Relaxed structures: PbO on GaSe

In the stack, the two sheets are strained by up to about 3% to share a cell.

The stack (Ga30O24Pb24Se30), relaxed in r2SCAN+rVV10:
108
Lattice="11.1998 0 0 -5.5999 16.4826 0 0 0 24.9562" pbc="T T F"
Se 1.867 1.103 7.007
Se 5.6 1.106 7.008
Se 9.333 1.106 7.008
Se -0.001 4.402 7.007
Se 3.734 4.401 7.007
Se 7.466 4.402 7.009
Se -1.868 7.698 7.008
Se 1.866 7.699 7.008
Se 5.601 7.698 7.008
Se -3.733 10.993 7.007
Se -0.001 10.996 7.007
Se 3.734 10.996 7.007
Se -1.867 14.29 7.006
Se 1.866 14.293 7.009
Se 5.6 14.291 7.006
Ga 1.866 3.289 8.157
Ga 5.599 3.291 8.161
Ga 9.333 3.291 8.162
Ga -0.001 6.587 8.159
Ga 3.733 6.587 8.158
Ga 7.466 6.587 8.163
Ga -1.867 9.883 8.161
Ga 1.866 9.886 8.158
Ga 5.599 9.884 8.161
Ga -3.734 13.178 8.16
Ga -0.001 13.181 8.161
Ga 3.733 13.182 8.16
Ga -1.866 16.474 8.159
Ga 1.866 16.478 8.162
Ga 5.599 16.475 8.159
Ga 1.866 3.288 10.585
Ga 5.601 3.287 10.597
Ga 9.331 3.287 10.6
Ga -0.001 6.586 10.592
Ga 3.734 6.587 10.589
Ga 7.465 6.583 10.601
Ga -1.866 9.879 10.597
Ga 1.867 9.887 10.589
Ga 5.598 9.88 10.597
Ga -3.734 13.173 10.593
Ga 0.001 13.178 10.596
Ga 3.732 13.179 10.596
Ga -1.864 16.47 10.59
Ga 1.866 16.476 10.599
Ga 5.596 16.471 10.593
Se 1.869 1.098 11.732
Se 0.009 4.4 11.746
Se 3.725 4.401 11.739
Se 1.868 7.705 11.737
Se -1.872 14.283 11.75
Se 5.593 1.103 11.76
Se 9.338 1.104 11.763
Se 7.465 4.399 11.768
Se -1.863 7.694 11.762
Se 5.595 7.695 11.759
Se -3.733 10.986 11.756
Se 0.002 10.996 11.755
Se 3.731 10.999 11.753
Se 1.866 14.296 11.76
Se 5.605 14.285 11.753
Pb 7.312 1.546 15.525
Pb 1.708 1.551 15.538
Pb -1.098 4.291 15.531
Pb 4.519 4.29 15.535
Pb 1.708 7.031 15.536
Pb 7.312 7.037 15.524
Pb -1.093 9.783 15.525
Pb 4.514 9.781 15.526
Pb -3.89 12.539 15.525
Pb 1.71 12.529 15.524
Pb -1.085 15.286 15.528
Pb 4.506 15.283 15.526
O 0.309 0.171 16.748
O 3.111 0.172 16.748
O 5.913 0.174 16.747
O 8.709 0.173 16.746
O 8.708 2.917 16.75
O 5.914 5.668 16.749
O 8.708 5.667 16.749
O -2.49 8.413 16.745
O 0.309 8.414 16.746
O 3.111 8.413 16.746
O 5.912 8.412 16.745
O -2.491 11.161 16.742
O 0.309 11.159 16.743
O 3.112 11.159 16.743
O 5.912 11.161 16.742
O -2.487 13.909 16.744
O 0.312 13.906 16.743
O 3.109 13.906 16.743
O 5.908 13.909 16.744
O 0.307 2.922 16.752
O 3.113 2.921 16.752
O 5.914 2.916 16.75
O 0.307 5.663 16.751
O 3.113 5.664 16.751
Pb 4.512 1.544 17.967
Pb 10.108 1.544 17.966
Pb 1.71 4.291 17.968
Pb 7.311 4.291 17.967
Pb -1.091 7.039 17.965
Pb 4.512 7.039 17.965
Pb 1.71 9.786 17.962
Pb 7.31 9.786 17.962
Pb -1.09 12.532 17.961
Pb 4.51 12.532 17.961
Pb -3.89 15.279 17.963
Pb 1.71 15.279 17.963
